Relaxed surfaces of MgHfSe3 (P6322)

Miller indices refer to the conventional cell with roughly a = 6.6 Å, c = 6.2 Å. A slab's termination, or an adsorbate's site, needn't be the most stable one. Unless it was free, the lattice is the bulk crystal's, which may come from another functional.

A (0001) slab (12 Hf, 12 Mg and 36 Se atoms), relaxed in r2SCAN:
60
Lattice="6.5944 0 0 0 11.4219 0 0 0 33.4562" pbc="T T F"
Se 1.161 1.754 8.893
Se 4.353 3.615 8.881
Se 1.06 5.668 8.9
Se 4.365 11.327 8.943
Se 4.457 7.523 8.958
Se 1.091 9.351 8.982
Mg 6.583 3.669 10.176
Mg 3.276 5.522 10.212
Hf 3.242 1.865 10.271
Hf 0.047 7.405 10.347
Hf 3.314 9.418 10.26
Mg 0.022 11.368 10.282
Se 5.515 1.82 12.083
Se 2.141 3.673 12.083
Se 5.52 5.541 12.08
Se 2.216 7.57 12.09
Se 5.417 9.37 12.093
Se 2.265 11.246 12.099
Hf 6.577 3.666 13.643
Mg 3.31 5.555 13.564
Mg 6.577 11.326 13.57
Hf 3.307 9.4 13.778
Se 1.119 1.772 15.182
Se 4.388 3.656 15.193
Se 1.092 5.612 15.157
Se 4.414 7.474 15.185
Se 1.065 9.39 15.169
Se 4.399 11.309 15.21
Hf 3.272 1.775 16.727
Mg 3.271 5.582 16.709
Hf 0.025 7.486 16.73
Mg 0.026 11.293 16.747
Se 5.493 5.598 18.246
Se 5.478 1.763 18.271
Se 2.232 3.68 18.287
Se 2.178 7.483 18.274
Se 5.504 9.367 18.264
Se 2.205 11.323 18.3
Hf 6.584 3.689 19.678
Hf 3.315 9.376 19.813
Mg 3.314 5.615 19.886
Mg 6.582 11.266 19.893
Se 1.082 1.859 21.366
Se 4.474 3.659 21.363
Se 1.032 5.535 21.357
Se 4.376 7.531 21.374
Se 1.156 9.384 21.373
Se 4.371 11.252 21.376
Hf 3.25 1.694 23.109
Hf 6.578 3.707 23.197
Mg 3.276 5.657 23.175
Hf 0.055 7.576 23.185
Mg 0.021 11.233 23.244
Mg 3.308 9.38 23.281
Se 5.435 1.812 24.499
Se 2.206 3.64 24.474
Se 5.527 5.616 24.513
Se 2.137 7.465 24.563
Se 5.539 9.326 24.575
Se 2.237 11.379 24.557

A (0001) slab (6 Hf, 6 Mg and 18 Se atoms), relaxed in r2SCAN with the first 15 atoms held:
30
Lattice="6.5944 0 0 -3.2972 5.711 0 0 0 31.9182" pbc="T T F"
Mg 0 0 12.114
Hf 3.297 1.904 12.114
Se 2.219 0 13.652
Se -1.11 1.922 13.652
Se 2.188 3.789 13.652
Mg 0 0 15.19
Hf 0 3.807 15.19
Se 4.375 0 16.728
Se 1.11 1.922 16.728
Se -2.188 3.789 16.728
Mg 0 0 18.266
Hf 3.297 1.904 18.266
Se 2.219 0 19.804
Se -1.11 1.922 19.804
Se 2.188 3.789 19.804
Se -1.144 2.111 7.513
Se 2.041 3.665 7.513
Se -0.897 5.646 7.513
Mg 0 0 8.785
Hf 0 3.807 9.097
Se 4.416 0.072 10.619
Se 1.151 1.85 10.619
Se 4.324 3.789 10.619
Hf 0 3.807 21.18
Mg 0 0 21.352
Se 0.868 1.941 23.033
Se -2.05 3.988 23.033
Se 1.182 5.492 23.033
Hf 3.297 1.904 23.611
Mg 0 0 24.783
